Relaxed crystal structures

BaMnO3 (P63/mmc), relaxed in r2SCAN+rVV10:
{"group": "P6_3/mmc", "cell": {"a": 5.677, "c": 4.784}, "sites": [["Ba", "2d", "1/3", "2/3", 0.75], ["Mn", "2a", 0, 0, 0], ["O", "6h", 0.1493, 0.2986, 0.25]]}

Mn3Se2S (P-62m), relaxed in r2SCAN+rVV10:
{"group": "P-62m", "cell": {"a": 6.449, "c": 6.174}, "sites": [["Mn", "6i", 0.344, 0, 0.2429], ["Se", "1a", 0, 0, 0], ["S", "2c", "1/3", "2/3", 0], ["Se", "3g", 0.6688, 0, 0.5]]}

BaMn2OS2 (P4/mmm), relaxed in r2SCAN+rVV10:
{"group": "P4/mmm", "cell": {"a": 4.047, "c": 6.91}, "sites": [["Ba", "1b", 0, 0, 0.5], ["Mn", "2f", 0, 0.5, 0], ["S", "2h", 0.5, 0.5, 0.2551], ["O", "1a", 0, 0, 0]]}

Mn2SeS (I-42d), relaxed in r2SCAN+rVV10:
{"group": "I-42d", "cell": {"a": 5.641, "c": 11.391}, "sites": [["S", "4a", 0, 0, 0], ["Se", "4b", 0, 0, 0.5], ["Mn", "8d", 0.2309, 0.25, 0.125]]}

Mn2SeS (Pmmn), relaxed in r2SCAN+rVV10:
{"group": "Pmmn", "origin": 2, "cell": {"a": 3.688, "b": 6.124, "c": 6.401}, "sites": [["Mn", "4e", 0.25, 0.9971, 0.7627], ["S", "2a", 0.25, 0.25, 0.0811], ["Se", "2b", 0.25, 0.75, 0.4148]]}
